Relaxed structures: Fm-3m LiF(100) on I-42d MgSiAs2(001)

9 cells of LiF(100) on 2 of MgSiAs2(001), with [01-1] along [110]; the film is strained by −0.8% and −0.8% in the plane and +0.8% along its normal. The learned potential PET-MAD placed the film on the substrate, for up to three pairs of terminations. DFT then relaxed up to 6 Å on each side of the interface, with the rest of the substrate held and the rest of the film rigid, and the same atoms of each slab alone.

The interface (36 As, 81 F, 81 Li, 18 Mg and 18 Si atoms), relaxed in r2SCAN+rVV10:
234
Lattice="5.9008 5.9008 0 -5.9008 5.9008 0 0 0 56" pbc="T T F"
As 1.147 3.676 6.581
As 1.147 9.577 6.581
Mg -5.557 5.646 8
Mg 0.344 5.646 8
Si 2.47 3.303 8.278
Si 2.47 9.204 8.278
As -1.699 4.504 9.343
As 4.202 4.504 9.343
As -4.203 7.345 9.439
As 1.698 7.345 9.439
Mg -0.064 2.935 10.693
Mg -0.064 8.835 10.693
Si -2.931 5.905 10.81
Si 2.97 5.905 10.81
As -4.453 4.613 12.067
As 1.448 4.613 12.067
As -1.476 7.176 12.125
As 4.425 7.176 12.125
Si 0 0 13.426
Mg -2.95 2.95 13.426
Mg 2.95 2.95 13.426
Si 0 5.901 13.426
As 1.262 1.475 14.76
As -1.262 4.426 14.76
As 1.262 7.376 14.76
As -1.262 10.326 14.76
Si 0 2.95 16.093
Mg -2.95 5.901 16.093
Mg 2.95 5.901 16.093
Si 0 8.851 16.093
As -1.475 1.688 17.427
As 1.475 4.213 17.427
As -1.475 7.589 17.427
As 1.475 10.114 17.427
Mg 0 0 18.761
Si -2.95 2.95 18.761
Si 2.95 2.95 18.761
Mg 0 5.901 18.761
As -1.688 4.426 20.095
As 4.213 4.426 20.095
As -4.213 7.376 20.095
As 1.688 7.376 20.095
Mg 0 2.95 21.428
Si -2.95 5.901 21.428
Si 2.95 5.901 21.428
Mg 0 8.851 21.428
As -4.426 4.638 22.762
As 1.475 4.638 22.762
As -1.475 7.163 22.762
As 4.426 7.163 22.762
Si 0 0 24.096
Mg -2.95 2.95 24.096
Mg 2.95 2.95 24.096
Si 0 5.901 24.096
As 1.304 1.448 25.419
As -1.299 4.444 25.423
As 1.276 7.385 25.41
As -1.285 10.356 25.484
Si -0.017 2.912 26.67
Si 0.003 8.832 26.763
Mg 2.871 5.93 26.862
Mg -2.838 6.006 26.892
As -1.468 1.732 28.119
As 1.329 4.188 28.1
As 1.464 10.185 28.065
As -1.223 7.518 28.306
Si 3.281 3.332 28.953
Si -2.569 3.485 29.231
Mg 5.574 5.632 29.355
As -1.807 5.083 30.505
Mg 0.841 4.73 30.72
As 3.584 4.734 30.667
F 0.916 4.59 32.703
Li -1.093 4.579 33.306
Li 0.962 2.542 33.416
F -0.986 2.61 33.392
Li 3.022 4.577 33.361
F -4.942 6.543 33.351
Li -2.96 6.537 33.358
F 2.909 6.543 33.42
Li 4.89 6.54 33.44
F -0.98 6.561 33.407
Li 0.962 6.635 33.44
F -2.999 8.526 33.412
Li -1.011 8.536 33.386
F 0.967 8.526 33.385
Li 2.936 8.528 33.393
Li 0.973 10.48 33.444
F -2.992 4.578 33.481
F -0.971 10.49 33.509
Li -1.007 2.626 35.378
F 0.962 2.651 35.375
Li -2.963 4.588 35.402
F -0.956 4.585 35.375
F 2.886 4.585 35.386
Li -4.927 6.543 35.395
F 0.965 6.519 35.386
F -2.972 6.559 35.412
Li -1.012 6.552 35.373
Li 2.936 6.551 35.388
F 4.906 6.562 35.422
Li -2.963 8.517 35.377
F -0.999 8.513 35.421
Li 0.966 8.531 35.395
F 2.933 8.512 35.417
Li -0.995 10.482 35.419
F 0.971 10.49 35.442
Li 0.961 4.585 35.556
F -0.993 2.627 37.41
Li 0.968 2.606 37.423
F -2.957 4.588 37.412
Li -1.011 4.588 37.423
F 0.967 4.587 37.436
Li 2.946 4.586 37.422
F -0.995 6.548 37.41
F 2.931 6.549 37.41
F -4.931 6.561 37.412
Li -2.963 6.557 37.405
Li 0.967 6.568 37.422
Li 4.902 6.559 37.406
F -2.972 8.526 37.409
Li -1.001 8.515 37.405
F 0.969 8.516 37.412
Li 2.937 8.518 37.405
F -1.005 10.489 37.413
Li 0.971 10.488 37.411
Li -0.997 2.621 39.415
F 0.97 2.621 39.415
Li -2.964 4.588 39.415
F -0.997 4.588 39.415
Li 0.97 4.588 39.415
F 2.937 4.588 39.415
Li -4.931 6.555 39.415
F -2.964 6.555 39.415
Li -0.997 6.555 39.415
F 0.97 6.555 39.415
Li 2.937 6.555 39.415
F 4.904 6.555 39.415
Li -2.964 8.522 39.415
F -0.997 8.522 39.415
Li 0.97 8.522 39.415
F 2.937 8.522 39.415
Li -0.997 10.489 39.415
F 0.97 10.489 39.415
F -0.997 2.621 41.414
Li 0.97 2.621 41.414
F -2.964 4.588 41.414
Li -0.997 4.588 41.414
F 0.97 4.588 41.414
Li 2.937 4.588 41.414
F -4.931 6.555 41.414
Li -2.964 6.555 41.414
F -0.997 6.555 41.414
Li 0.97 6.555 41.414
F 2.937 6.555 41.414
Li 4.904 6.555 41.414
F -2.964 8.522 41.414
Li -0.997 8.522 41.414
F 0.97 8.522 41.414
Li 2.937 8.522 41.414
F -0.997 10.489 41.414
Li 0.97 10.489 41.414
Li -0.997 2.621 43.413
F 0.97 2.621 43.413
Li -2.964 4.588 43.413
F -0.997 4.588 43.413
Li 0.97 4.588 43.413
F 2.937 4.588 43.413
Li -4.931 6.555 43.413
F -2.964 6.555 43.413
Li -0.997 6.555 43.413
F 0.97 6.555 43.413
Li 2.937 6.555 43.413
F 4.904 6.555 43.413
Li -2.964 8.522 43.413
F -0.997 8.522 43.413
Li 0.97 8.522 43.413
F 2.937 8.522 43.413
Li -0.997 10.489 43.413
F 0.97 10.489 43.413
F -0.997 2.621 45.411
Li 0.97 2.621 45.411
F -2.964 4.588 45.411
Li -0.997 4.588 45.411
F 0.97 4.588 45.411
Li 2.937 4.588 45.411
F -4.931 6.555 45.411
Li -2.964 6.555 45.411
F -0.997 6.555 45.411
Li 0.97 6.555 45.411
F 2.937 6.555 45.411
Li 4.904 6.555 45.411
F -2.964 8.522 45.411
Li -0.997 8.522 45.411
F 0.97 8.522 45.411
Li 2.937 8.522 45.411
F -0.997 10.489 45.411
Li 0.97 10.489 45.411
Li -0.992 2.622 47.422
F 0.972 2.621 47.412
Li -2.959 4.589 47.422
F -0.995 4.588 47.412
Li 0.975 4.589 47.422
F 2.939 4.588 47.412
Li -4.926 6.556 47.422
F -2.962 6.555 47.412
Li -0.992 6.556 47.422
F 0.972 6.555 47.412
Li 2.941 6.556 47.422
F 4.906 6.555 47.412
Li -2.959 8.523 47.422
F -0.995 8.522 47.412
Li 0.975 8.523 47.422
F 2.939 8.522 47.412
Li -0.992 10.49 47.422
F 0.972 10.489 47.412
F -0.994 2.622 49.449
Li 0.973 2.62 49.366
F -2.961 4.589 49.449
Li -0.994 4.587 49.366
F 0.973 4.589 49.449
Li 2.94 4.587 49.366
F -4.928 6.556 49.449
Li -2.961 6.553 49.366
F -0.994 6.556 49.449
Li 0.973 6.553 49.366
F 2.94 6.556 49.449
Li 4.907 6.553 49.366
F -2.961 8.523 49.449
Li -0.994 8.52 49.366
F 0.973 8.523 49.449
Li 2.94 8.52 49.366
F -0.994 10.49 49.449
Li 0.973 10.487 49.366

The strained slab of Fm-3m LiF(100) alone (81 F and 81 Li atoms), relaxed in r2SCAN+rVV10:
162
Lattice="5.9008 5.9008 0 -5.9008 5.9008 0 0 0 30.24" pbc="T T F"
F -0.983 2.627 7.099
F -2.95 4.595 7.099
F 0.984 4.594 7.099
F -4.917 6.561 7.099
F -0.982 6.561 7.099
F 2.951 6.561 7.099
F -2.95 8.528 7.099
F 0.984 8.529 7.099
F -0.983 10.495 7.099
Li 0.985 2.626 7.158
Li -0.983 4.593 7.159
Li 2.951 4.592 7.158
Li -2.949 6.561 7.158
Li 0.986 6.56 7.158
Li 4.918 6.56 7.158
Li -0.982 8.527 7.159
Li 2.951 8.527 7.158
Li 0.985 10.494 7.158
Li -0.984 2.627 9.109
F 0.984 2.628 9.122
Li -2.95 4.594 9.11
F -0.983 4.594 9.122
Li 0.983 4.594 9.111
F 2.95 4.594 9.122
Li -4.918 6.56 9.11
F -2.95 6.562 9.122
Li -0.983 6.561 9.109
F 0.984 6.561 9.122
Li 2.951 6.561 9.111
F 4.917 6.562 9.122
Li -2.952 8.527 9.113
F -0.983 8.529 9.122
Li 0.984 8.528 9.11
F 2.951 8.529 9.122
Li -0.983 10.495 9.109
F 0.984 10.496 9.122
F -0.984 2.628 11.122
Li 0.981 2.628 11.123
F -2.951 4.595 11.121
Li -0.985 4.594 11.121
F 0.983 4.595 11.121
Li 2.949 4.594 11.12
F -4.918 6.562 11.121
Li -2.951 6.561 11.121
F -0.984 6.562 11.121
Li 0.982 6.561 11.122
F 2.95 6.562 11.121
Li 4.917 6.561 11.122
F -2.951 8.529 11.121
Li -0.984 8.529 11.12
F 0.983 8.529 11.121
Li 2.95 8.528 11.122
F -0.984 10.496 11.121
Li 0.983 10.495 11.121
Li -0.985 2.629 13.123
F 0.982 2.629 13.123
Li -2.952 4.596 13.123
F -0.985 4.596 13.123
Li 0.982 4.596 13.123
F 2.949 4.596 13.123
Li -4.919 6.562 13.123
F -2.952 6.562 13.123
Li -0.985 6.562 13.123
F 0.982 6.563 13.123
Li 2.949 6.562 13.123
F 4.916 6.562 13.123
Li -2.952 8.529 13.123
F -0.985 8.529 13.123
Li 0.982 8.529 13.123
F 2.949 8.529 13.123
Li -0.985 10.496 13.123
F 0.982 10.496 13.123
F -0.985 2.629 15.121
Li 0.982 2.629 15.121
F -2.952 4.596 15.121
Li -0.985 4.596 15.121
F 0.982 4.596 15.121
Li 2.949 4.596 15.121
F -4.919 6.562 15.121
Li -2.952 6.562 15.121
F -0.985 6.562 15.121
Li 0.982 6.563 15.121
F 2.949 6.562 15.121
Li 4.916 6.562 15.121
F -2.952 8.529 15.121
Li -0.985 8.529 15.121
F 0.982 8.529 15.121
Li 2.949 8.529 15.121
F -0.985 10.496 15.121
Li 0.982 10.496 15.121
Li -0.985 2.629 17.12
F 0.982 2.629 17.12
Li -2.952 4.596 17.12
F -0.985 4.596 17.12
Li 0.982 4.596 17.12
F 2.949 4.596 17.12
Li -4.919 6.562 17.12
F -2.952 6.562 17.12
Li -0.985 6.562 17.12
F 0.982 6.563 17.12
Li 2.949 6.562 17.12
F 4.916 6.562 17.12
Li -2.952 8.529 17.12
F -0.985 8.529 17.12
Li 0.982 8.529 17.12
F 2.949 8.529 17.12
Li -0.985 10.496 17.12
F 0.982 10.496 17.12
F -0.985 2.629 19.119
Li 0.982 2.629 19.119
F -2.952 4.596 19.119
Li -0.985 4.596 19.119
F 0.982 4.596 19.119
Li 2.949 4.596 19.119
F -4.919 6.562 19.119
Li -2.952 6.562 19.119
F -0.985 6.562 19.119
Li 0.982 6.563 19.119
F 2.949 6.562 19.119
Li 4.916 6.562 19.119
F -2.952 8.529 19.119
Li -0.985 8.529 19.119
F 0.982 8.529 19.119
Li 2.949 8.529 19.119
F -0.985 10.496 19.119
Li 0.982 10.496 19.119
Li -0.981 2.629 21.129
F 0.984 2.629 21.12
Li -2.947 4.596 21.129
F -0.983 4.596 21.12
Li 0.986 4.596 21.129
F 2.951 4.596 21.12
Li -4.914 6.563 21.129
F -2.95 6.562 21.12
Li -0.981 6.563 21.129
F 0.984 6.562 21.12
Li 2.953 6.563 21.129
F 4.918 6.562 21.12
Li -2.947 8.53 21.129
F -0.983 8.529 21.12
Li 0.986 8.53 21.129
F 2.951 8.529 21.12
Li -0.98 10.497 21.129
F 0.984 10.496 21.12
Li 0.985 2.627 23.074
Li -0.982 4.594 23.074
Li 2.952 4.594 23.074
Li -2.949 6.561 23.074
Li 0.985 6.561 23.074
Li 4.919 6.561 23.074
Li -0.982 8.528 23.074
Li 2.952 8.528 23.074
Li 0.985 10.495 23.074
F -0.982 2.629 23.156
F -2.949 4.596 23.156
F 0.985 4.596 23.156
F -4.916 6.563 23.156
F -0.982 6.563 23.156
F 2.952 6.563 23.156
F -2.949 8.53 23.156
F 0.985 8.53 23.156
F -0.982 10.497 23.156
